Relaxed structures from a DFT study of these cases:
- Mg in place of one Al atom in the top plane of the Al(111) surface
- Mg in place of one Al atom 2.4 Å below the Al(111) surface
- Mg in place of one Al atom 4.7 Å below the Al(111) surface

They can include metastable forms, forms that only their symmetry keeps from distorting, and reference structures, such as a clean host or a free molecule. Many lattices were held, and may come from another functional. Learned potentials proposed many of the starting structures, and made any amorphous part.

A slab (41 Al and 1 Mg atoms), relaxed in rev-vdW-DF2 with the first 14 atoms held:
42
Lattice="7.553 0 0 -3.7765 6.5411 0 0 0 25.2" pbc="T T F"
Al 4.316 0.623 5.5
Al -0.54 1.557 5.5
Al 2.158 2.492 5.5
Al 4.856 3.426 5.5
Al 0 4.361 5.5
Al 2.697 5.295 5.5
Al -2.158 6.23 5.5
Al 5.935 0.311 7.831
Al 1.079 1.246 7.831
Al 3.776 2.18 7.831
Al -1.079 3.115 7.831
Al 1.618 4.049 7.831
Al 4.316 4.984 7.831
Al -0.54 5.918 7.831
Al 0 0 10.143
Al 2.7 0.932 10.143
Al 5.396 1.872 10.143
Al 0.547 2.804 10.143
Al 3.234 3.737 10.143
Al -1.622 4.666 10.142
Al 1.075 5.612 10.142
Al 4.323 0.62 12.547
Al -0.546 1.559 12.532
Al 2.152 2.488 12.547
Al 4.856 3.433 12.547
Al 0.001 4.362 12.544
Al 2.7 5.288 12.532
Al -2.153 6.235 12.531
Al 3.778 2.181 14.836
Al -1.083 3.108 14.849
Al 1.628 4.049 14.85
Al -0.542 5.926 14.849
Al 5.955 0.304 14.883
Al 1.064 1.233 14.883
Al 4.314 5.004 14.883
Al 2.716 0.939 17.223
Al 5.384 1.883 17.223
Al 0.532 2.829 17.224
Al 3.232 3.721 17.224
Al -1.591 4.667 17.225
Al 1.062 5.588 17.225
Mg 0.001 0.001 17.572

A slab (41 Al and 1 Mg atoms), relaxed in rev-vdW-DF2 with the first 14 atoms held:
42
Lattice="7.553 0 0 -3.7765 6.5411 0 0 0 25.2" pbc="T T F"
Al 4.316 0.623 5.5
Al -0.54 1.557 5.5
Al 2.158 2.492 5.5
Al 4.856 3.426 5.5
Al 0 4.361 5.5
Al 2.697 5.295 5.5
Al -2.158 6.23 5.5
Al 5.935 0.311 7.831
Al 1.079 1.246 7.831
Al 3.776 2.18 7.831
Al -1.079 3.115 7.831
Al 1.618 4.049 7.831
Al 4.316 4.984 7.831
Al -0.54 5.918 7.831
Al 0.001 0.001 10.138
Al 2.7 0.932 10.141
Al 5.395 1.87 10.145
Al 0.542 2.798 10.139
Al 3.239 3.74 10.138
Al -1.621 4.671 10.141
Al 1.073 5.608 10.138
Al 4.316 0.618 12.527
Al -0.537 1.558 12.526
Al 2.163 2.473 12.519
Al 4.854 3.426 12.528
Al -0.019 4.366 12.517
Al 2.713 5.309 12.517
Al -2.158 6.229 12.516
Al 5.934 0.323 14.867
Al 1.064 1.228 14.869
Al 3.788 2.174 14.866
Al -1.091 3.105 14.866
Mg 1.618 4.048 14.909
Al 4.338 4.979 14.868
Al -0.547 5.939 14.87
Al 2.688 0.947 17.27
Al 5.396 1.864 17.28
Al 0.526 2.778 17.33
Al 3.26 3.729 17.33
Al -1.599 4.665 17.27
Al 1.068 5.624 17.331
Al 3.765 6.518 17.271

A slab (41 Al and 1 Mg atoms), relaxed in rev-vdW-DF2 with the first 14 atoms held:
42
Lattice="7.553 0 0 -3.7765 6.5411 0 0 0 25.2" pbc="T T F"
Al 4.316 0.623 5.5
Al -0.54 1.557 5.5
Al 2.158 2.492 5.5
Al 4.856 3.426 5.5
Al 0 4.361 5.5
Al 2.697 5.295 5.5
Al -2.158 6.23 5.5
Al 5.935 0.311 7.831
Al 1.079 1.246 7.831
Al 3.776 2.18 7.831
Al -1.079 3.115 7.831
Al 1.618 4.049 7.831
Al 4.316 4.984 7.831
Al -0.54 5.918 7.831
Al 2.675 0.939 10.126
Al 5.412 1.885 10.126
Al 0.54 2.804 10.143
Al 3.241 3.731 10.148
Al -1.619 4.678 10.147
Al 1.082 5.584 10.126
Al 3.767 6.537 10.146
Mg 4.316 0.624 12.526
Al -0.521 1.561 12.57
Al 2.146 2.507 12.572
Al 4.867 3.446 12.566
Al -0.007 4.344 12.571
Al 2.709 5.277 12.564
Al -2.181 6.23 12.564
Al 5.95 0.302 14.905
Al 1.08 1.246 14.895
Al 3.776 2.197 14.907
Al -1.081 3.112 14.896
Al 1.617 4.05 14.896
Al 4.315 4.984 14.903
Al -0.556 5.909 14.907
Al 7.546 0 17.28
Al 2.694 0.937 17.295
Al 5.397 1.87 17.295
Al 0.538 2.804 17.267
Al 3.24 3.736 17.281
Al -1.619 4.679 17.281
Al 1.077 5.605 17.295
